Relaxed structures from a DFT study of Pd on Pt's site at the intrinsic stacking fault on (111) in Pt (Fm-3m)

They can include metastable forms and reference structures, such as a clean host or a free molecule. Learned potentials proposed many of the starting structures, and made any amorphous part.

A guest at one site (PdPt131), relaxed in r2SCAN:
132
Lattice="8.3613 -4.8274 0 0 9.6548 0 0 0 25.1164" pbc="T T T"
Pt 5.575 -3.219 2.238
Pt 1.394 -0.804 2.24
Pt 4.181 -0.805 2.24
Pt 6.968 -0.805 2.238
Pt 0 1.609 2.24
Pt 2.787 1.609 2.24
Pt 5.574 1.609 2.238
Pt 1.394 4.023 2.24
Pt 4.18 4.023 2.238
Pt 6.967 4.023 2.24
Pt 0 6.437 2.238
Pt 2.787 6.437 2.238
Pt 6.969 -4.023 4.518
Pt 2.787 -1.608 4.518
Pt 5.573 -1.608 4.516
Pt 1.394 0.805 4.521
Pt 4.18 0.805 4.518
Pt 6.968 0.805 4.517
Pt 0 3.218 4.518
Pt 2.787 3.218 4.518
Pt 5.575 3.219 4.516
Pt 1.394 5.631 4.516
Pt 4.181 5.632 4.517
Pt 0 8.046 4.518
Pt 4.179 -2.413 6.79
Pt 6.964 -2.412 6.785
Pt 0.001 0.001 6.796
Pt 2.786 0.001 6.796
Pt 5.573 0.001 6.79
Pt 1.394 2.413 6.796
Pt 4.184 2.416 6.785
Pt 6.969 2.414 6.79
Pt 0 4.826 6.79
Pt 2.787 4.826 6.79
Pt 5.576 4.828 6.79
Pt 1.394 7.237 6.785
Pt 5.577 -3.219 9.056
Pt 1.394 -0.802 9.064
Pt 4.178 -0.803 9.06
Pt 6.97 -0.806 9.056
Pt 0.002 1.608 9.064
Pt 2.785 1.608 9.064
Pt 5.572 1.609 9.056
Pt 1.394 4.02 9.06
Pt 4.179 4.021 9.056
Pt 6.97 4.024 9.06
Pt 0.001 6.439 9.056
Pt 2.786 6.439 9.056
Pt 6.968 -4.021 11.355
Pt 5.573 -1.608 11.354
Pt 8.36 -1.61 11.355
Pd 1.394 0.805 11.363
Pt 4.181 0.806 11.355
Pt 6.968 0.805 11.353
Pt 2.788 3.218 11.355
Pt 5.576 3.219 11.354
Pt 1.394 5.63 11.354
Pt 4.181 5.632 11.353
Pt 0.001 8.045 11.355
Pt 2.786 8.045 11.355
Pt 5.575 -3.219 13.683
Pt 8.358 -3.217 13.682
Pt 4.176 -0.802 13.68
Pt 6.968 -0.805 13.683
Pt 2.79 1.611 13.682
Pt 5.574 1.609 13.683
Pt 1.394 4.018 13.68
Pt 4.18 4.023 13.683
Pt 6.972 4.025 13.68
Pt 0 6.437 13.683
Pt 2.787 6.437 13.683
Pt 1.394 8.847 13.682
Pt 2.788 -1.609 15.984
Pt 5.575 -1.61 15.981
Pt 1.394 0.805 15.976
Pt 4.181 0.803 15.984
Pt 6.968 0.805 15.983
Pt 0.001 3.219 15.984
Pt 2.786 3.219 15.984
Pt 5.573 3.218 15.981
Pt 8.36 3.219 15.984
Pt 1.394 5.633 15.981
Pt 4.181 5.632 15.983
Pt 6.968 5.631 15.984
Pt 4.181 -2.414 18.25
Pt 6.968 -2.414 18.25
Pt 0.001 0 18.249
Pt 2.786 0 18.249
Pt 5.574 -0.001 18.25
Pt 1.394 2.413 18.249
Pt 4.18 2.414 18.25
Pt 6.967 2.414 18.25
Pt 0 4.828 18.25
Pt 2.787 4.828 18.25
Pt 5.574 4.827 18.25
Pt 1.394 7.241 18.25
Pt 5.574 -3.218 20.523
Pt 1.394 -0.804 20.523
Pt 4.181 -0.805 20.523
Pt 6.968 -0.805 20.523
Pt 0 1.609 20.523
Pt 2.787 1.609 20.523
Pt 5.574 1.609 20.523
Pt 1.394 4.023 20.523
Pt 4.181 4.023 20.523
Pt 6.968 4.023 20.523
Pt 0 6.437 20.523
Pt 2.787 6.437 20.523
Pt 6.968 -4.023 22.801
Pt 2.787 -1.609 22.801
Pt 5.574 -1.609 22.801
Pt 1.394 0.805 22.802
Pt 4.181 0.804 22.801
Pt 6.968 0.805 22.8
Pt 0 3.218 22.801
Pt 2.787 3.218 22.801
Pt 5.574 3.218 22.801
Pt 1.394 5.632 22.801
Pt 4.181 5.632 22.8
Pt 0 8.046 22.801
Pt 4.181 -2.414 25.078
Pt 6.968 -2.414 25.078
Pt 0 0 25.079
Pt 2.787 0 25.079
Pt 5.574 0 25.078
Pt 1.394 2.414 25.079
Pt 4.18 2.414 25.078
Pt 6.968 2.414 25.078
Pt 0 4.827 25.078
Pt 2.787 4.827 25.078
Pt 5.574 4.827 25.078
Pt 1.394 7.241 25.078

A guest at one site (PdPt131), relaxed in r2SCAN:
132
Lattice="8.3613 -4.8274 0 0 9.6548 0 0 0 25.1164" pbc="T T T"
Pt 5.574 -3.218 2.239
Pt 1.394 -0.804 2.24
Pt 4.18 -0.804 2.24
Pt 6.967 -0.804 2.239
Pt 0.001 1.609 2.24
Pt 2.787 1.609 2.243
Pt 5.573 1.609 2.24
Pt 1.394 4.022 2.24
Pt 4.18 4.022 2.24
Pt 6.969 4.023 2.239
Pt 0 6.437 2.239
Pt 2.787 6.435 2.239
Pt 6.969 -4.021 4.518
Pt 5.572 -1.608 4.518
Pt 8.357 -1.606 4.512
Pt 1.394 0.805 4.522
Pt 4.18 0.805 4.522
Pt 6.966 0.806 4.518
Pt 2.787 3.217 4.522
Pt 5.579 3.221 4.512
Pt 1.393 5.63 4.518
Pt 4.181 5.63 4.518
Pt 0.002 8.046 4.518
Pt 2.787 8.04 4.512
Pt 4.18 -2.411 6.79
Pt 6.97 -2.415 6.79
Pt 0.002 0.001 6.794
Pt 2.787 0.002 6.793
Pt 5.572 0.001 6.794
Pt 1.395 2.413 6.793
Pt 4.179 2.413 6.793
Pt 6.965 2.413 6.79
Pt 0.002 4.826 6.79
Pt 2.787 4.825 6.794
Pt 5.572 4.826 6.79
Pt 1.394 7.244 6.79
Pt 5.574 -3.218 9.054
Pt 1.395 -0.802 9.056
Pt 4.179 -0.802 9.056
Pt 6.968 -0.805 9.054
Pt 0.003 1.609 9.056
Pd 2.787 1.609 9.062
Pt 5.571 1.609 9.056
Pt 1.395 4.02 9.056
Pt 4.179 4.02 9.056
Pt 6.967 4.022 9.054
Pt 0 6.437 9.054
Pt 2.787 6.437 9.054
Pt 6.968 -4.023 11.352
Pt 2.787 -1.604 11.35
Pt 5.574 -1.609 11.352
Pt 1.391 0.803 11.354
Pt 4.183 0.803 11.354
Pt 6.968 0.804 11.352
Pt 0.005 3.216 11.35
Pt 2.787 3.221 11.354
Pt 5.57 3.216 11.35
Pt 1.394 5.632 11.352
Pt 4.18 5.632 11.352
Pt 0 8.046 11.352
Pt 5.574 -3.218 13.683
Pt 1.394 -0.806 13.685
Pt 4.18 -0.806 13.685
Pt 6.967 -0.804 13.681
Pt -0.001 1.611 13.685
Pt 2.787 1.609 13.678
Pt 5.575 1.611 13.685
Pt 1.392 4.023 13.685
Pt 4.182 4.023 13.685
Pt 6.969 4.024 13.681
Pt 0 6.437 13.683
Pt 2.787 6.435 13.681
Pt 6.969 -4.022 15.983
Pt 5.573 -1.609 15.983
Pt 8.36 -1.608 15.984
Pt 1.395 0.805 15.983
Pt 4.18 0.805 15.983
Pt 6.967 0.805 15.983
Pt 2.787 3.217 15.983
Pt 5.576 3.219 15.984
Pt 1.393 5.631 15.983
Pt 4.181 5.631 15.983
Pt 0.001 8.046 15.983
Pt 2.787 8.044 15.984
Pt 4.181 -2.414 18.25
Pt 6.968 -2.414 18.25
Pt 0 0 18.25
Pt 2.787 0 18.251
Pt 5.574 0 18.25
Pt 1.393 2.414 18.251
Pt 4.181 2.414 18.251
Pt 6.968 2.414 18.25
Pt 0 4.827 18.25
Pt 2.787 4.827 18.25
Pt 5.574 4.827 18.25
Pt 1.394 7.241 18.25
Pt 5.574 -3.218 20.522
Pt 1.393 -0.804 20.524
Pt 4.181 -0.804 20.524
Pt 6.968 -0.805 20.523
Pt 0 1.609 20.524
Pt 2.787 1.609 20.524
Pt 5.574 1.609 20.524
Pt 1.394 4.023 20.524
Pt 4.18 4.023 20.524
Pt 6.968 4.023 20.523
Pt 0 6.437 20.522
Pt 2.787 6.437 20.523
Pt 6.968 -4.023 22.801
Pt 2.787 -1.609 22.801
Pt 5.574 -1.609 22.801
Pt 1.393 0.805 22.803
Pt 4.181 0.805 22.803
Pt 6.968 0.804 22.801
Pt 0 3.218 22.801
Pt 2.787 3.218 22.803
Pt 5.574 3.218 22.801
Pt 1.394 5.632 22.801
Pt 4.181 5.632 22.801
Pt 0 8.046 22.801
Pt 4.181 -2.413 25.078
Pt 6.968 -2.414 25.078
Pt -0.001 0 25.08
Pt 2.787 0 25.079
Pt 5.575 0 25.08
Pt 1.394 2.414 25.079
Pt 4.181 2.414 25.079
Pt 6.968 2.413 25.078
Pt 0 4.827 25.078
Pt 2.787 4.828 25.08
Pt 5.574 4.827 25.078
Pt 1.393 7.241 25.078

A guest at one site (PdPt131), relaxed in r2SCAN:
132
Lattice="8.3613 -4.8274 0 0 9.6548 0 0 0 25.1164" pbc="T T T"
Pt 5.569 -3.215 2.235
Pt 1.393 -0.804 2.242
Pt 4.179 -0.803 2.241
Pt 6.967 -0.807 2.241
Pt 0 1.608 2.242
Pt 2.792 1.612 2.235
Pt 5.577 1.61 2.241
Pt 1.394 4.02 2.241
Pt 4.182 4.025 2.241
Pt 6.969 4.023 2.242
Pt 0 6.431 2.235
Pt 2.785 6.437 2.241
Pt 6.968 -4.023 4.517
Pt 2.784 -1.607 4.521
Pt 5.575 -1.61 4.518
Pt 1.393 0.804 4.517
Pt 4.179 0.804 4.518
Pt 6.968 0.806 4.518
Pt 0 3.215 4.521
Pt 2.786 3.217 4.518
Pt 5.577 3.22 4.521
Pt 1.393 5.634 4.518
Pt 4.182 5.632 4.518
Pt 0 8.046 4.517
Pt 4.18 -2.413 6.789
Pt 6.969 -2.417 6.788
Pd 0 0 6.785
Pt 2.783 0 6.788
Pt 5.574 0 6.789
Pt 1.392 2.41 6.788
Pt 4.181 2.414 6.789
Pt 6.97 2.417 6.788
Pt 0 4.827 6.789
Pt 2.787 4.827 6.789
Pt 5.578 4.828 6.788
Pt 1.391 7.244 6.788
Pt 5.577 -3.22 9.051
Pt 1.392 -0.803 9.052
Pt 4.178 -0.804 9.054
Pt 6.968 -0.807 9.054
Pt 0 1.607 9.052
Pt 2.785 1.608 9.051
Pt 5.576 1.611 9.054
Pt 1.393 4.02 9.054
Pt 4.183 4.024 9.054
Pt 6.97 4.024 9.052
Pt 0 6.439 9.051
Pt 2.785 6.438 9.054
Pt 6.97 -4.024 11.349
Pt 1.392 0.803 11.349
Pt 0 8.048 11.349
Pt 2.794 -1.613 11.359
Pt 5.578 -1.61 11.353
Pt 4.178 0.802 11.353
Pt 6.967 0.809 11.353
Pt 0 3.227 11.359
Pt 2.783 3.217 11.353
Pt 5.567 3.214 11.359
Pt 1.395 5.636 11.353
Pt 4.183 5.629 11.353
Pt 5.574 -3.218 13.684
Pt 1.393 -0.804 13.682
Pt 4.18 -0.804 13.686
Pt 6.968 -0.805 13.686
Pt 0 1.609 13.682
Pt 2.787 1.609 13.684
Pt 5.574 1.609 13.686
Pt 1.394 4.023 13.686
Pt 4.181 4.023 13.686
Pt 6.968 4.023 13.682
Pt 0 6.436 13.684
Pt 2.787 6.437 13.686
Pt 6.968 -4.023 15.983
Pt 2.786 -1.609 15.984
Pt 5.574 -1.609 15.984
Pt 1.394 0.805 15.983
Pt 4.181 0.805 15.984
Pt 6.968 0.804 15.984
Pt 0 3.217 15.984
Pt 2.787 3.218 15.984
Pt 5.575 3.219 15.984
Pt 1.393 5.632 15.984
Pt 4.18 5.632 15.984
Pt 0 8.046 15.983
Pt 4.181 -2.414 18.251
Pt 6.968 -2.414 18.251
Pt 0 0 18.25
Pt 2.787 0 18.251
Pt 5.574 0 18.251
Pt 1.393 2.414 18.251
Pt 4.181 2.414 18.251
Pt 6.968 2.414 18.251
Pt 0 4.827 18.251
Pt 2.787 4.827 18.251
Pt 5.574 4.827 18.251
Pt 1.393 7.241 18.251
Pt 5.574 -3.218 20.524
Pt 1.393 -0.804 20.525
Pt 4.181 -0.805 20.524
Pt 6.968 -0.805 20.524
Pt 0 1.609 20.525
Pt 2.787 1.609 20.524
Pt 5.574 1.609 20.524
Pt 1.393 4.023 20.524
Pt 4.181 4.023 20.524
Pt 6.968 4.023 20.525
Pt 0 6.436 20.524
Pt 2.787 6.437 20.524
Pt 6.968 -4.023 22.802
Pt 2.788 -1.61 22.803
Pt 5.574 -1.609 22.802
Pt 1.394 0.805 22.802
Pt 4.181 0.804 22.802
Pt 6.968 0.805 22.802
Pt 0 3.219 22.803
Pt 2.787 3.218 22.802
Pt 5.574 3.218 22.803
Pt 1.394 5.632 22.802
Pt 4.181 5.632 22.802
Pt 0 8.046 22.802
Pt 4.18 -2.413 25.078
Pt 6.968 -2.414 25.079
Pt 0 0 25.08
Pt 2.787 0 25.079
Pt 5.574 0 25.079
Pt 1.393 2.413 25.079
Pt 4.182 2.414 25.078
Pt 6.968 2.414 25.079
Pt 0 4.826 25.078
Pt 2.787 4.827 25.079
Pt 5.575 4.827 25.079
Pt 1.393 7.242 25.079

A guest at one site (PdPt131), relaxed in r2SCAN:
132
Lattice="8.3613 -4.8274 0 0 9.6548 0 0 0 25.1164" pbc="T T T"
Pt 5.574 -3.218 2.238
Pt 1.395 -0.802 2.238
Pt 4.179 -0.802 2.238
Pt 6.968 -0.805 2.238
Pt 0.004 1.609 2.238
Pd 2.787 1.609 2.239
Pt 5.571 1.609 2.238
Pt 1.395 4.02 2.238
Pt 4.179 4.02 2.238
Pt 6.968 4.023 2.238
Pt 0 6.437 2.238
Pt 2.787 6.436 2.238
Pt 6.97 -4.022 4.514
Pt 2.787 -1.606 4.511
Pt 5.573 -1.608 4.514
Pt 1.394 0.805 4.514
Pt 4.18 0.805 4.514
Pt 6.966 0.805 4.514
Pt 0.003 3.217 4.511
Pt 2.787 3.217 4.514
Pt 5.571 3.217 4.511
Pt 1.394 5.63 4.514
Pt 4.18 5.63 4.514
Pt 0.001 8.047 4.514
Pt 4.181 -2.411 6.786
Pt 6.969 -2.415 6.786
Pt 2.787 0.001 6.784
Pt 5.579 -0.003 6.792
Pt 1.395 2.413 6.784
Pt 4.18 2.413 6.784
Pt 6.966 2.412 6.786
Pt 0.002 4.827 6.786
Pt 2.787 4.833 6.792
Pt 5.572 4.827 6.786
Pt 8.356 4.825 6.792
Pt 1.393 7.243 6.786
Pt 5.574 -3.218 9.054
Pt 1.394 -0.804 9.054
Pt 4.18 -0.804 9.054
Pt 6.969 -0.805 9.055
Pt 0.001 1.609 9.054
Pt 2.787 1.609 9.053
Pt 5.573 1.609 9.054
Pt 1.394 4.022 9.054
Pt 4.18 4.022 9.054
Pt 6.966 4.022 9.055
Pt 0 6.437 9.054
Pt 2.787 6.438 9.055
Pt 6.968 -4.022 11.354
Pt 5.574 -1.609 11.354
Pt 8.36 -1.609 11.354
Pt 1.394 0.805 11.354
Pt 4.181 0.805 11.354
Pt 6.967 0.805 11.354
Pt 2.787 3.218 11.354
Pt 5.575 3.219 11.354
Pt 1.393 5.632 11.354
Pt 4.181 5.632 11.354
Pt 0.001 8.046 11.354
Pt 2.787 8.044 11.354
Pt 5.574 -3.218 13.685
Pt 1.394 -0.804 13.685
Pt 4.181 -0.804 13.685
Pt 6.968 -0.805 13.685
Pt 0 1.609 13.685
Pt 2.787 1.609 13.685
Pt 5.574 1.609 13.685
Pt 1.394 4.023 13.685
Pt 4.18 4.023 13.685
Pt 6.968 4.023 13.685
Pt 0 6.437 13.685
Pt 2.787 6.437 13.685
Pt 6.968 -4.023 15.985
Pt 2.787 -1.609 15.985
Pt 5.574 -1.609 15.985
Pt 1.394 0.805 15.985
Pt 4.181 0.805 15.985
Pt 6.968 0.805 15.985
Pt 0 3.218 15.985
Pt 2.787 3.218 15.985
Pt 5.574 3.218 15.985
Pt 1.394 5.632 15.985
Pt 4.181 5.632 15.985
Pt 0 8.046 15.985
Pt 4.181 -2.414 18.252
Pt 6.968 -2.414 18.252
Pt -0.001 0 18.253
Pt 2.787 0 18.252
Pt 5.575 0 18.253
Pt 1.394 2.414 18.252
Pt 4.181 2.414 18.252
Pt 6.968 2.413 18.252
Pt 0 4.827 18.252
Pt 2.787 4.828 18.253
Pt 5.574 4.827 18.252
Pt 1.393 7.241 18.252
Pt 5.574 -3.218 20.525
Pt 1.394 -0.804 20.525
Pt 4.18 -0.804 20.525
Pt 6.967 -0.804 20.524
Pt 0.001 1.609 20.525
Pt 2.787 1.609 20.527
Pt 5.573 1.609 20.525
Pt 1.394 4.022 20.525
Pt 4.18 4.022 20.525
Pt 6.969 4.023 20.524
Pt 0 6.437 20.525
Pt 2.787 6.435 20.524
Pt 6.969 -4.021 22.804
Pt 5.572 -1.608 22.804
Pt 8.357 -1.607 22.798
Pt 1.394 0.805 22.806
Pt 4.18 0.805 22.806
Pt 6.966 0.806 22.804
Pt 2.787 3.217 22.806
Pt 5.579 3.221 22.798
Pt 1.393 5.63 22.804
Pt 4.181 5.63 22.804
Pt 0.002 8.046 22.804
Pt 2.787 8.04 22.798
Pt 4.18 -2.412 25.08
Pt 6.97 -2.414 25.08
Pt 0.003 0.002 25.083
Pt 2.787 0.001 25.081
Pt 5.571 0.002 25.083
Pt 1.394 2.413 25.081
Pt 4.18 2.413 25.081
Pt 6.966 2.413 25.08
Pt 0.001 4.826 25.08
Pt 2.787 4.824 25.083
Pt 5.573 4.826 25.08
Pt 1.394 7.243 25.08

A guest at one site (PdPt131), relaxed in r2SCAN:
132
Lattice="8.3613 -4.8274 0 0 9.6548 0 0 0 25.1164" pbc="T T T"
Pt 5.577 -3.22 2.234
Pt 1.393 -0.804 2.236
Pt 4.179 -0.804 2.237
Pt 6.968 -0.806 2.237
Pt 0 1.608 2.236
Pt 2.784 1.607 2.234
Pt 5.576 1.61 2.237
Pt 1.393 4.021 2.237
Pt 4.182 4.023 2.237
Pt 6.969 4.023 2.236
Pt 0 6.44 2.234
Pt 2.786 6.438 2.237
Pt 6.969 -4.023 4.512
Pt 2.792 -1.612 4.52
Pt 5.576 -1.61 4.514
Pt 1.393 0.804 4.512
Pt 4.179 0.803 4.514
Pt 6.967 0.807 4.514
Pt 0 3.223 4.52
Pt 2.785 3.218 4.514
Pt 5.57 3.216 4.52
Pt 1.394 5.634 4.514
Pt 4.182 5.631 4.514
Pt 0 8.047 4.512
Pt 4.182 -2.414 6.788
Pt 6.968 -2.414 6.788
Pt 0 0 6.786
Pt 2.786 0 6.788
Pt 5.574 0 6.787
Pt 1.393 2.413 6.788
Pt 4.179 2.413 6.788
Pt 6.968 2.414 6.788
Pt 0 4.829 6.788
Pt 2.787 4.827 6.787
Pt 5.575 4.827 6.788
Pt 1.393 7.242 6.788
Pt 5.574 -3.218 9.054
Pt 1.394 -0.805 9.055
Pt 4.181 -0.804 9.055
Pt 6.968 -0.805 9.055
Pt 0 1.609 9.055
Pt 2.788 1.609 9.054
Pt 5.574 1.609 9.055
Pt 1.394 4.023 9.055
Pt 4.181 4.023 9.055
Pt 6.968 4.023 9.055
Pt 0 6.436 9.054
Pt 2.787 6.436 9.055
Pt 6.968 -4.023 11.354
Pt 2.787 -1.609 11.355
Pt 5.574 -1.609 11.355
Pt 1.393 0.804 11.354
Pt 4.18 0.804 11.355
Pt 6.968 0.805 11.355
Pt 0 3.219 11.355
Pt 2.787 3.218 11.355
Pt 5.574 3.218 11.355
Pt 1.394 5.632 11.355
Pt 4.181 5.632 11.355
Pt 0 8.046 11.354
Pt 5.574 -3.218 13.685
Pt 1.393 -0.804 13.686
Pt 4.18 -0.804 13.685
Pt 6.968 -0.805 13.685
Pt 0 1.609 13.686
Pt 2.787 1.609 13.685
Pt 5.574 1.609 13.685
Pt 1.394 4.023 13.685
Pt 4.181 4.023 13.685
Pt 6.968 4.023 13.686
Pt 0 6.436 13.685
Pt 2.787 6.437 13.685
Pt 6.968 -4.023 15.985
Pt 2.788 -1.609 15.986
Pt 5.574 -1.609 15.985
Pt 1.394 0.805 15.985
Pt 4.181 0.804 15.985
Pt 6.968 0.805 15.985
Pt 0 3.219 15.986
Pt 2.787 3.218 15.985
Pt 5.574 3.218 15.986
Pt 1.394 5.632 15.985
Pt 4.181 5.632 15.985
Pt 0 8.046 15.985
Pt 4.179 -2.413 18.252
Pt 6.968 -2.414 18.252
Pt 0 0 18.254
Pt 2.786 0 18.252
Pt 5.574 0 18.253
Pt 1.393 2.413 18.252
Pt 4.182 2.414 18.252
Pt 6.968 2.414 18.252
Pt 0 4.826 18.252
Pt 2.787 4.827 18.253
Pt 5.575 4.828 18.252
Pt 1.393 7.242 18.252
Pt 5.57 -3.216 20.52
Pt 1.393 -0.804 20.528
Pt 4.179 -0.803 20.526
Pt 6.967 -0.807 20.526
Pt 0 1.608 20.528
Pt 2.792 1.612 20.52
Pt 5.576 1.61 20.526
Pt 1.394 4.021 20.526
Pt 4.182 4.024 20.526
Pt 6.969 4.023 20.528
Pt 0 6.431 20.52
Pt 2.785 6.437 20.526
Pt 6.969 -4.023 22.804
Pt 2.784 -1.607 22.806
Pt 5.576 -1.61 22.803
Pt 1.393 0.804 22.804
Pt 4.179 0.804 22.803
Pt 6.968 0.806 22.803
Pt 0 3.215 22.806
Pt 2.786 3.217 22.803
Pt 5.577 3.22 22.806
Pt 1.393 5.634 22.803
Pt 4.182 5.631 22.803
Pt 0 8.047 22.804
Pt 4.181 -2.414 25.078
Pt 6.969 -2.417 25.078
Pd 0 0 25.078
Pt 2.784 0 25.078
Pt 5.574 0 25.078
Pt 1.392 2.411 25.078
Pt 4.181 2.414 25.078
Pt 6.969 2.417 25.078
Pt 0 4.827 25.078
Pt 2.787 4.827 25.078
Pt 5.578 4.827 25.078
Pt 1.392 7.244 25.078
